Relaxed structures from a DFT study of the reaction Sb (adatom) + As (top layer) → Sb (top layer) + As (adatom) (incorporation of an adatom) on clean Si(001)-2×1, with its top layer of As

They can include metastable forms and reference structures, such as a clean host or a free molecule. Learned potentials proposed many of the starting structures, and made any amorphous part.

A slab (As16H32SbSi96, net moment 1 μB), relaxed in r2SCAN+rVV10 with the first 64 atoms held:
145
Lattice="15.3748 0 0 0 15.3748 0 0 0 25" pbc="T T F"
H 1.922 0.789 6
H 5.766 0.789 6
H 9.609 0.789 6
H 13.453 0.789 6
H 1.922 3.055 6
H 5.766 3.055 6
H 9.609 3.055 6
H 13.453 3.055 6
H 1.922 4.633 6
H 5.766 4.633 6
H 9.609 4.633 6
H 13.453 4.633 6
H 1.922 6.899 6
H 5.766 6.899 6
H 9.609 6.899 6
H 13.453 6.899 6
H 1.922 8.476 6
H 5.766 8.476 6
H 9.609 8.476 6
H 13.453 8.476 6
H 1.922 10.742 6
H 5.766 10.742 6
H 9.609 10.742 6
H 13.453 10.742 6
H 1.922 12.32 6
H 5.766 12.32 6
H 9.609 12.32 6
H 13.453 12.32 6
H 1.922 14.586 6
H 5.766 14.586 6
H 9.609 14.586 6
H 13.453 14.586 6
Si 1.922 1.922 6.968
Si 5.766 1.922 6.968
Si 9.609 1.922 6.968
Si 13.453 1.922 6.968
Si 1.922 5.766 6.968
Si 5.766 5.766 6.968
Si 9.609 5.766 6.968
Si 13.453 5.766 6.968
Si 1.922 9.609 6.968
Si 5.766 9.609 6.968
Si 9.609 9.609 6.968
Si 13.453 9.609 6.968
Si 1.922 13.453 6.968
Si 5.766 13.453 6.968
Si 9.609 13.453 6.968
Si 13.453 13.453 6.968
Si 0 1.922 8.327
Si 3.844 1.922 8.327
Si 7.687 1.922 8.327
Si 11.531 1.922 8.327
Si 0 5.766 8.327
Si 3.844 5.766 8.327
Si 7.687 5.766 8.327
Si 11.531 5.766 8.327
Si 0 9.609 8.327
Si 3.844 9.609 8.327
Si 7.687 9.609 8.327
Si 11.531 9.609 8.327
Si 0 13.453 8.327
Si 3.844 13.453 8.327
Si 7.687 13.453 8.327
Si 11.531 13.453 8.327
Si 3.886 0 9.683
Si 7.647 0 9.682
Si 11.58 0 9.681
Si 15.331 0 9.684
Si 3.875 3.841 9.678
Si 7.66 3.841 9.678
Si 11.571 3.846 9.688
Si 15.33 3.843 9.684
Si 3.888 7.687 9.686
Si 7.651 7.687 9.685
Si 11.567 7.687 9.696
Si 15.326 7.687 9.688
Si 3.876 11.534 9.678
Si 7.66 11.534 9.678
Si 11.571 11.529 9.688
Si 15.33 11.532 9.684
Si 1.922 0 10.933
Si 9.616 0 10.927
Si 1.915 3.851 10.943
Si 1.921 7.687 10.934
Si 1.915 11.524 10.943
Si 9.613 3.862 10.954
Si 9.602 7.687 10.961
Si 9.613 11.512 10.954
Si 5.766 0 11.146
Si 5.768 3.817 11.111
Si 13.453 3.846 11.15
Si 5.773 7.687 11.146
Si 13.454 11.529 11.15
Si 5.768 11.558 11.111
Si 13.455 0 11.154
Si 13.45 7.687 11.166
Si 1.92 1.922 12.231
Si 9.618 1.921 12.224
Si 1.896 5.777 12.248
Si 1.896 9.598 12.247
Si 1.92 13.452 12.231
Si 9.618 13.453 12.224
Si 9.609 5.777 12.282
Si 9.609 9.597 12.282
Si 5.785 5.721 12.509
Si 5.785 9.654 12.51
Si 5.771 1.918 12.56
Si 13.453 1.924 12.567
Si 13.447 5.756 12.577
Si 13.447 9.619 12.577
Si 5.771 13.457 12.56
Si 13.453 13.451 12.567
Si 0.171 1.926 13.747
Si 3.678 1.915 13.739
Si 7.865 1.899 13.734
Si 11.362 1.924 13.747
Si 3.719 5.675 13.675
Si 3.718 9.699 13.675
Si 0.171 13.449 13.747
Si 11.362 13.45 13.747
Si 3.678 13.46 13.739
Si 7.865 13.476 13.735
Si 7.81 5.672 13.754
Si 0.152 5.797 13.786
Si 11.376 5.796 13.791
Si 0.151 9.579 13.786
Si 11.376 9.578 13.792
Si 7.809 9.702 13.753
As 3.449 7.687 14.984
As 0.646 0 15.172
As 3.203 0 15.172
As 8.331 0 15.168
As 10.89 0 15.172
As 0.649 3.846 15.178
As 3.209 3.836 15.172
As 8.324 3.786 15.18
As 10.886 3.837 15.182
As 0.563 7.688 15.235
As 0.649 11.529 15.177
As 3.209 11.539 15.173
As 10.886 11.537 15.182
As 8.324 11.588 15.18
As 11.058 7.687 15.251
Sb 8.086 7.687 15.394
As 5.307 7.69 16.491

A slab (As16H32SbSi96, net moment 1 μB), relaxed in r2SCAN+rVV10 with the first 64 atoms held:
145
Lattice="15.3748 0 0 0 15.3748 0 0 0 25" pbc="T T F"
H 1.922 0.789 6
H 5.766 0.789 6
H 9.609 0.789 6
H 13.453 0.789 6
H 1.922 3.055 6
H 5.766 3.055 6
H 9.609 3.055 6
H 13.453 3.055 6
H 1.922 4.633 6
H 5.766 4.633 6
H 9.609 4.633 6
H 13.453 4.633 6
H 1.922 6.899 6
H 5.766 6.899 6
H 9.609 6.899 6
H 13.453 6.899 6
H 1.922 8.476 6
H 5.766 8.476 6
H 9.609 8.476 6
H 13.453 8.476 6
H 1.922 10.742 6
H 5.766 10.742 6
H 9.609 10.742 6
H 13.453 10.742 6
H 1.922 12.32 6
H 5.766 12.32 6
H 9.609 12.32 6
H 13.453 12.32 6
H 1.922 14.586 6
H 5.766 14.586 6
H 9.609 14.586 6
H 13.453 14.586 6
Si 1.922 1.922 6.968
Si 5.766 1.922 6.968
Si 9.609 1.922 6.968
Si 13.453 1.922 6.968
Si 1.922 5.766 6.968
Si 5.766 5.766 6.968
Si 9.609 5.766 6.968
Si 13.453 5.766 6.968
Si 1.922 9.609 6.968
Si 5.766 9.609 6.968
Si 9.609 9.609 6.968
Si 13.453 9.609 6.968
Si 1.922 13.453 6.968
Si 5.766 13.453 6.968
Si 9.609 13.453 6.968
Si 13.453 13.453 6.968
Si 0 1.922 8.327
Si 3.844 1.922 8.327
Si 7.687 1.922 8.327
Si 11.531 1.922 8.327
Si 0 5.766 8.327
Si 3.844 5.766 8.327
Si 7.687 5.766 8.327
Si 11.531 5.766 8.327
Si 0 9.609 8.327
Si 3.844 9.609 8.327
Si 7.687 9.609 8.327
Si 11.531 9.609 8.327
Si 0 13.453 8.327
Si 3.844 13.453 8.327
Si 7.687 13.453 8.327
Si 11.531 13.453 8.327
Si 3.888 0 9.683
Si 7.645 0 9.683
Si 11.579 0 9.681
Si 15.333 0 9.683
Si 3.877 3.838 9.672
Si 7.657 3.847 9.693
Si 11.561 3.848 9.692
Si 15.337 3.839 9.675
Si 3.888 7.687 9.686
Si 7.644 7.688 9.69
Si 11.567 7.688 9.694
Si 15.332 7.687 9.682
Si 3.877 11.538 9.67
Si 7.659 11.526 9.694
Si 11.56 11.526 9.693
Si 15.34 11.537 9.672
Si 1.923 0.001 10.932
Si 1.921 3.843 10.931
Si 1.922 7.687 10.932
Si 1.922 11.533 10.931
Si 9.614 15.372 10.928
Si 9.61 3.879 10.982
Si 9.601 7.688 10.959
Si 9.611 11.487 10.989
Si 5.765 0 11.15
Si 5.752 3.825 11.121
Si 13.462 3.83 11.128
Si 13.456 7.688 11.148
Si 5.751 11.553 11.117
Si 13.465 11.551 11.122
Si 13.455 0.001 11.151
Si 5.765 7.687 11.156
Si 1.923 1.922 12.228
Si 9.616 1.921 12.229
Si 1.919 5.765 12.228
Si 1.921 9.611 12.227
Si 9.617 13.448 12.23
Si 1.924 13.454 12.227
Si 9.6 5.808 12.317
Si 9.601 9.557 12.333
Si 5.741 5.725 12.531
Si 13.471 5.738 12.535
Si 13.483 9.644 12.523
Si 5.735 9.653 12.524
Si 5.764 1.92 12.562
Si 13.458 1.923 12.564
Si 5.766 13.454 12.563
Si 13.459 13.454 12.563
Si 0.173 1.923 13.743
Si 3.674 1.922 13.742
Si 7.861 1.9 13.737
Si 11.366 1.92 13.745
Si 0.168 5.764 13.739
Si 3.672 5.76 13.737
Si 0.171 9.613 13.738
Si 3.672 9.615 13.737
Si 0.174 13.453 13.742
Si 3.675 13.453 13.742
Si 7.863 13.466 13.74
Si 11.368 13.452 13.745
Si 7.776 5.681 13.764
Si 11.426 5.752 13.761
Si 11.449 9.621 13.757
Si 7.761 9.687 13.765
As 0.645 0 15.17
As 3.202 0 15.169
As 0.643 3.845 15.17
As 3.2 3.844 15.169
As 8.33 3.792 15.179
As 10.892 3.835 15.181
As 0.636 7.689 15.163
As 3.21 7.688 15.161
As 11.746 7.686 15.189
As 0.643 11.532 15.169
As 3.201 11.532 15.169
As 10.896 11.533 15.183
As 8.336 11.573 15.184
As 8.333 15.372 15.17
As 10.891 15.373 15.173
Sb 7.475 7.677 15.423
As 9.804 8.101 16.587
